Relaxed structures: amorphous Ta50Lu33Hf17 oxide

A learned potential made each cell by melting and quenching, and DFT then relaxed it at 0 K.

A cell of the glass, with its volume free (Hf6Lu10O67Ta16), relaxed in r2SCAN+rVV10:
99
Lattice="10.9283 0 0 0 10.9283 0 0 0 10.9283" pbc="T T T"
O 0.806 2.808 0.045
O 6.873 1.861 0.141
O 8.07 7.019 0.111
O 5.56 4.287 0.202
Ta 3.933 7.962 0.265
Lu 2.842 1.863 0.369
O 10.218 5.253 0.58
O 4.352 0.589 0.881
O 9.541 2.797 0.985
Ta 7.738 3.118 1.207
O 10.364 7.975 1.241
O 7.606 9.618 1.231
Ta 4.206 4.921 1.323
O 5.09 9.115 1.304
O 7.59 4.995 1.416
O 2.796 3.725 1.611
O 2.499 8.37 1.575
O 10.273 0.261 1.76
Hf 9.002 6.521 1.854
O 4.487 6.762 1.9
Lu 0.633 4.041 1.962
O 1.22 6.13 2.153
O 2.16 1.017 2.297
Lu 3.606 10.252 2.574
O 7.334 7.311 2.894
Ta 6.759 9.234 2.871
O 7.558 2.456 2.971
Ta 0.888 7.809 3.039
O 5.8 0.133 3.131
Ta 0.515 0.585 3.11
O 5.014 4.744 3.055
O 1.206 9.696 3.19
O 9.407 5.006 3.349
O 0.175 2.543 3.401
O 10.005 7.382 3.714
Ta 5.32 6.552 3.795
O 5.141 8.486 3.769
O 7.745 9.732 4.342
Ta 6.704 1.276 4.443
Lu 9.268 3.065 4.381
O 1.77 7.515 4.65
O 3.48 10.504 4.766
O 0.002 0.286 4.946
O 6.791 5.979 4.892
Ta 8.815 6.188 4.953
O 8.472 1.216 5.064
O 5.995 2.8 5.167
O 4.18 6.432 5.25
O 8.496 4.492 5.821
O 6.05 0.226 5.973
O 10.483 6.073 6.076
O 10.563 2.672 6.186
O 8.38 7.57 6.195
Ta 4.265 10.5 6.369
Lu 6.257 4.577 6.499
Hf 2.705 7.367 6.476
Ta 10.213 0.626 6.634
Lu 7.587 9.671 6.568
O 5.424 8.818 6.835
O 9.759 9.633 6.863
Ta 0.3 4.293 6.963
O 1.886 5.606 6.981
O 3.746 1.239 7.132
O 4.318 4.068 7.412
Hf 10.116 7.687 7.405
O 3.032 9.448 7.401
O 8.44 0.758 7.477
O 1.08 8.168 7.508
O 0.773 0.31 7.684
O 6.578 3.058 8.035
O 1.549 3.418 7.977
O 3.901 6.766 8.098
Ta 4.766 2.353 8.279
O 9.985 4.66 8.265
O 6.611 6.054 8.274
Ta 5.661 7.815 8.523
Hf 2.903 4.929 8.718
O 7.363 8.731 8.697
O 5.805 0.86 8.948
Ta 1.627 9.83 8.862
Hf 7.873 1.803 9.121
O 9.915 2.214 9.178
O 10.045 7.29 9.29
O 3.681 3.078 9.658
O 1.093 5.112 9.737
O 4.767 9.132 9.681
O 10.877 9.677 9.734
O 1.984 0.315 10.043
O 8.226 3.883 10.04
O 2.351 8.369 9.963
O 8.518 0.133 10.125
Ta 10.392 3.926 10.054
Hf 7.007 5.561 10.282
O 5.504 6.953 10.366
Lu 8.911 8.905 10.426
Lu 10.594 0.768 10.635
O 3.214 5.995 10.811
Lu 0.815 6.971 10.804
Lu 6.018 10.69 10.876

A cell of the glass, with its volume free (Hf5Lu11O69Ta17), relaxed in r2SCAN+rVV10:
102
Lattice="11.0548 0 0 0 11.0548 0 0 0 11.0548" pbc="T T T"
O 10.959 6.385 0.182
O 9.466 1.051 0.358
O 6.385 6.798 0.42
O 2.098 10.829 0.438
Lu 2.935 3.71 0.517
O 7.324 2.569 0.624
Ta 4.638 7.164 0.829
O 6.337 0.112 0.973
O 4.824 2.739 1.035
O 3.566 5.647 1.032
O 9.023 8.395 1.096
Lu 8.444 10.498 1.326
O 8.282 4.994 1.41
Ta 10.171 4.962 1.355
Hf 10.893 8.143 1.398
O 10.849 10.182 1.651
O 0.962 4.358 1.756
Lu 6.451 3.808 2.03
Ta 2.286 0.623 2.068
Lu 7.698 7.054 2.096
O 4.109 0.392 2.241
O 4.188 8.506 2.157
O 2.492 2.544 2.365
O 6.898 9.058 2.42
O 5.705 5.93 2.748
O 10.032 6.54 2.666
Ta 5.481 10.197 2.822
O 0.548 1.297 3.13
O 10.048 3.854 3.128
Ta 0.856 3.206 3.357
O 0.497 8.317 3.415
O 2.035 10.339 3.368
O 9.044 11.004 3.37
O 7.526 3.087 3.68
Hf 10.992 10.423 3.714
O 6.419 0.374 3.902
O 4.832 3.491 3.914
Lu 2.765 8.362 3.912
Ta 4.77 5.323 4.241
O 8.081 6.901 4.328
O 4.601 9.525 4.44
O 1.833 4.181 4.612
Ta 9.965 7.319 4.653
O 3.403 6.486 4.776
O 9.754 9.187 4.865
Ta 8.758 3.305 5.02
O 0.436 6.348 5.237
Hf 8.13 10.706 5.186
O 10.936 3.006 5.326
O 7.028 9.034 5.294
Lu 5.588 1.959 5.368
O 6.108 5.589 5.438
O 9.036 1.505 5.511
O 0.771 0.034 5.676
O 9.417 5.001 5.871
O 2.213 8.713 5.971
O 3.792 0.345 6.065
Ta 7.083 7.246 6.127
Ta 0.602 4.705 6.199
O 7.29 3.25 6.276
O 6.559 0.315 6.437
Hf 5.307 9.814 6.389
O 9.14 7.399 6.55
O 5.252 7.723 6.464
Ta 2.289 10.45 6.735
Lu 10.658 1.325 6.948
O 4.57 2.957 6.982
O 2.299 5.032 6.975
O 9.203 10.552 7.063
Lu 3.375 7.007 7.174
O 7.323 5.893 7.554
O 10.519 3.778 7.73
O 0.09 6.013 7.809
O 7.198 8.628 7.764
O 3.817 9.472 7.78
O 1.69 2.547 7.883
Ta 9.188 5.507 7.931
Lu 6.331 3.961 8.1
Ta 3.348 3.764 8.174
O 4.492 5.319 8.179
O 10.922 8.738 8.167
Ta 8.979 9.077 8.267
O 1.548 10.832 8.445
O 2.144 7.398 8.865
O 8.328 4.174 9.033
O 10.307 1.593 9.066
O 9.296 7.015 9.142
O 6.801 1.955 9.312
Ta 0.377 7.35 9.32
Ta 0.591 3.114 9.451
O 4.27 3.099 9.693
O 1.921 4.455 9.682
Lu 3.072 9.764 9.816
O 9.093 9.95 9.883
O 4.445 0.313 10.087
Hf 8.622 2.415 10.232
O 4.14 8.074 10.405
Lu 0.054 11.033 10.5
O 0.711 8.768 10.678
Ta 5.621 1.504 10.842
O 1.303 2.079 10.815
O 10.209 3.803 10.774

A cell of the glass, with its volume free (Hf5Lu11O69Ta17), relaxed in r2SCAN+rVV10:
102
Lattice="11.1368 0 0 0 11.1368 0 0 0 11.1368" pbc="T T T"
O 3.103 6.304 0.04
Ta 5.637 2.827 0.246
O 3.791 3.417 0.223
O 1.354 4.078 0.29
O 8.181 7.395 0.359
O 2.076 8.753 0.426
O 8.7 2.587 0.584
O 0.203 6.782 0.566
O 5.768 7.609 0.585
O 8.345 9.978 0.674
O 0.253 1.771 0.784
Lu 9.486 0.623 0.905
O 6.753 3.987 1.225
Ta 2.702 5.014 1.208
Ta 3.787 9.489 1.174
Ta 0.356 8.587 1.299
Hf 9.508 6.158 1.377
Ta 7.05 8.696 1.416
O 5.665 10.105 1.656
O 11.103 10.466 1.688
O 2.899 10.992 1.782
O 10.063 4.211 1.926
O 5.226 2.028 2.009
Hf 1.211 0.945 2.2
Ta 8.338 3.486 2.288
O 9.952 7.892 2.418
O 4.281 4.768 2.472
O 3.835 8.153 2.477
O 8.054 5.443 2.645
O 8.298 1.303 2.669
O 1.932 5.863 2.723
O 2.465 2.331 3.036
Lu 6.258 0.477 3.072
O 7.074 8.082 3.128
O 1.204 8.568 3.065
Lu 6.092 6.083 3.385
Ta 4.221 3.101 3.549
O 11.132 1.349 3.844
Hf 2.612 7.349 3.894
O 6.072 3.875 3.996
O 8.501 3.094 4.324
O 4.865 1.389 4.383
Ta 9.252 1.099 4.542
Lu 10.546 8.462 4.519
O 9.449 10.337 4.523
O 4.601 7.072 4.795
O 7.353 0.536 4.983
O 3.354 3.672 5.048
O 5.543 10.02 5.154
Lu 1.7 2.268 5.283
O 7.334 5.833 5.263
O 1.156 7.026 5.366
O 2.904 8.942 5.392
Ta 7.004 3.791 5.694
O 8.93 7.92 5.842
Ta 4.747 8.459 6.117
Ta 5.323 0.603 6.187
O 0.398 3.632 6.215
Lu 7.89 9.845 6.216
O 9.564 1.438 6.335
O 3.446 1.305 6.445
O 0.202 9.279 6.364
O 6.203 2.328 6.507
O 1.006 0.724 6.722
O 5.576 4.748 6.655
O 8.489 4.278 6.84
O 6.531 8.043 6.846
Ta 1.61 8.231 6.83
Ta 8.145 6.519 6.86
O 9.991 6.05 7.447
O 4.324 10.374 7.392
O 6.645 0.023 7.51
Ta 10.382 4.116 7.531
O 3.644 7.707 7.46
Ta 2.532 0.335 7.926
O 9.278 10.206 7.903
Hf 10.481 0.811 8.052
O 2.033 9.7 8.316
O 7.148 5.884 8.432
O 3.364 4.408 8.485
Ta 5.112 4.97 8.451
O 1.272 7.252 8.459
O 9.848 2.639 8.669
O 8.726 7.796 8.837
O 0.368 4.54 9.013
O 1.137 1.333 9.06
O 3.688 1.204 9.223
O 4.981 6.674 9.357
Lu 5.484 10.939 9.36
Lu 10.623 6.73 9.516
O 5.875 3.763 9.645
Lu 3.065 7.821 9.622
Lu 2.368 3.044 9.735
Ta 8.955 9.604 9.738
O 6.961 9.311 9.78
O 9.66 0.274 9.946
Hf 6.876 7.274 9.878
O 4.232 9.519 10.436
O 10.513 8.854 10.53
O 9.393 5.335 10.659
O 6.233 1.196 10.763
Lu 10.446 3.49 10.799

A cell of the glass, with its volume free (Hf6Lu10O67Ta16), relaxed in r2SCAN+rVV10:
99
Lattice="10.7886 0 0 0 10.7886 0 0 0 10.7886" pbc="T T T"
Lu 10.557 7.253 0
O 6.365 8.738 0.228
O 6.816 0.382 0.425
O 2.753 3.799 0.394
O 4.022 0.453 0.471
O 1.237 8.548 0.804
O 9.599 10.589 0.803
Ta 9.807 4.311 0.961
Ta 7.91 9.763 1.279
O 1.561 0.88 1.506
O 8.808 2.487 1.543
O 5.886 5.274 1.468
O 4.091 7.246 1.535
O 8.668 8.031 1.467
Ta 10.501 1.307 1.568
Hf 6.769 3.378 1.574
O 4.864 2.444 1.693
O 10.084 6.059 1.808
Ta 2.124 4.133 2.141
O 1.834 5.965 2.163
O 0.253 3.445 2.323
Ta 2.225 7.961 2.349
O 8.261 4.617 2.41
O 3.007 9.659 2.505
Hf 3.57 0.981 2.655
O 3.918 4.593 2.874
Ta 4.984 6.277 2.989
O 7.777 10.254 3.04
Hf 8.549 6.589 3.074
O 6.608 7.176 3.184
O 5.134 10.647 3.205
O 10.137 0.907 3.335
O 2.53 2.684 3.345
O 6.974 2.469 3.392
O 0.99 8.102 3.726
Lu 9.002 2.942 3.892
O 3.512 7.349 3.976
O 4.674 2.049 4.287
Hf 6.397 0.851 4.435
O 9.105 7.709 4.646
Lu 4.118 9.293 4.601
O 2.672 0.215 4.682
Ta 3.961 3.753 4.722
O 8.734 5.15 4.737
Lu 9.379 10.003 4.679
O 5.065 5.501 4.796
O 2.208 4.751 4.883
O 10.676 2.89 5.137
O 8.315 1.097 5.335
O 6.165 9.544 5.253
Lu 1.601 6.879 5.439
O 0.165 5.357 6.123
O 0.204 10.024 6.06
O 2.938 2.773 6.183
Ta 1.112 3.631 6.183
Ta 9.118 6.25 6.225
O 5.067 3.779 6.344
Ta 1.938 0.038 6.377
O 5.882 1.065 6.403
O 2.622 8.814 6.355
O 7.262 6.928 6.595
O 8.578 9.634 6.843
O 10.458 7.592 6.894
Hf 6.672 8.789 6.949
O 0.906 1.587 7.004
Lu 5.15 5.849 7.146
O 2.873 6.274 7.139
O 3.479 0.517 7.353
Ta 4.595 2.143 7.401
O 4.875 8.025 7.396
Lu 7.916 1.044 7.495
O 8.684 5.089 7.673
O 6.575 2.809 7.922
Ta 10.267 9.247 7.904
O 0.863 3.762 8.155
Ta 2.937 7.97 8.257
O 1.426 9.567 8.411
O 9.958 0.331 8.547
O 9.019 2.659 8.574
O 6.625 10.087 8.565
O 3.848 3.461 8.742
Ta 0.159 2.015 8.852
Ta 7.587 4.057 8.9
O 6.383 5.571 8.925
O 5.032 1.179 9.123
O 1.482 7.161 9.225
Lu 2.198 5.058 9.332
O 3.925 6.483 9.341
O 9.482 8.424 9.362
O 1.734 1.319 9.582
O 3.876 9.171 9.621
Ta 5.499 10.302 10.104
O 6.219 3.201 10.412
Hf 4.329 2.484 10.53
O 8.323 4.613 10.607
O 0.313 5.128 10.556
Lu 2.164 10.299 10.573
O 10.598 2.592 10.714
Lu 5.531 6.719 10.658

A cell of the glass, with its volume free (Hf5Lu11O69Ta17), relaxed in r2SCAN+rVV10:
102
Lattice="11.1331 0 0 0 11.1331 0 0 0 11.1331" pbc="T T T"
O 1.653 5.78 0.035
O 1.675 10.619 0.221
O 9.103 1.421 0.263
Lu 7.161 0.958 0.521
O 0.591 2.219 0.596
Ta 7.353 7.688 0.615
Lu 10.777 0.311 0.734
O 7.833 5.944 0.722
O 3.677 1.691 0.755
O 5.536 4.55 0.994
O 3.914 9.981 1.141
O 11.072 7.023 1.311
O 5.415 7.131 1.432
O 6.617 9.352 1.536
O 9.476 4.205 1.686
O 0.045 9.468 1.664
Ta 7.597 4.223 1.838
O 3.222 4.784 1.791
Lu 2.148 2.698 1.978
Ta 1.528 5.971 2.013
O 6.679 2.489 2.079
O 2.601 7.755 2.124
Hf 2.005 9.862 2.143
Ta 4.87 8.761 2.284
O 7.913 0.261 2.469
O 0.794 4.324 2.459
O 8.649 8.009 2.455
Ta 4.728 5.509 2.779
Ta 10.553 8.128 2.908
O 1.644 0.583 2.991
O 6.722 5.475 3.067
Hf 7.81 9.656 3.384
O 0.112 6.485 3.617
O 3.481 9.578 3.566
O 4.561 7.26 3.706
O 8.225 3.516 3.772
O 9.877 9.789 3.814
Hf 7.203 1.686 3.921
Lu 10.234 4.363 3.87
O 2.596 5.905 3.918
O 1.143 8.852 3.916
O 5.867 9.409 3.899
O 5.36 0.819 4.122
O 10.998 2.283 4.084
O 4.863 4.337 4.22
O 2.442 2.927 4.345
Ta 2.71 7.825 4.491
Ta 1.305 1.402 4.805
O 8.867 6.037 4.921
O 8.159 0.216 4.982
Ta 4.597 10.38 5.19
Lu 7.045 4.704 5.27
O 3.122 0.446 5.383
Lu 4.43 2.434 5.392
O 8.111 8.82 5.362
O 6.537 2.651 5.587
Lu 1.989 4.829 5.748
Ta 9.565 10.336 5.726
O 3.777 8.69 5.814
O 0.02 0.27 5.864
O 11.088 4.291 5.964
O 1.747 7.078 6.083
O 10.377 8.557 6.153
Ta 8.695 7.239 6.357
O 6.859 6.475 6.593
O 5.706 10.511 6.641
O 3.68 4.016 6.721
O 1.644 2.101 6.801
O 8.502 4.203 7.04
O 10.188 6.415 7.333
Ta 0.699 8.14 7.465
O 4.42 1.791 7.594
O 1.337 9.82 7.642
O 9.223 10.681 7.572
Ta 10.174 4.353 7.688
Lu 0.299 0.671 8.145
Ta 2.935 2.827 8.105
O 7.976 8.216 8.11
O 1.679 4.481 8.208
Hf 6.114 6.902 8.448
Lu 5.906 0.431 8.455
O 10.453 2.627 8.572
O 4.187 6.72 8.652
O 10.492 8.467 8.845
O 1.409 7.113 8.934
O 6.387 5.067 9.119
O 2.225 1.351 9.321
Ta 8.927 9.627 9.258
Hf 2.711 5.681 9.447
O 3.86 3.883 9.648
O 10.12 5.06 9.58
O 4.47 10.666 9.646
O 7.457 10.713 9.831
O 10.378 10.813 9.851
O 5.881 1.973 10.034
O 6.399 7.828 10.182
Lu 10.793 6.915 10.316
Ta 5.818 3.829 10.395
Ta 3.209 0.362 10.705
Lu 9.994 3.269 10.863
O 8.943 8.418 10.865
O 7.645 3.528 11.029
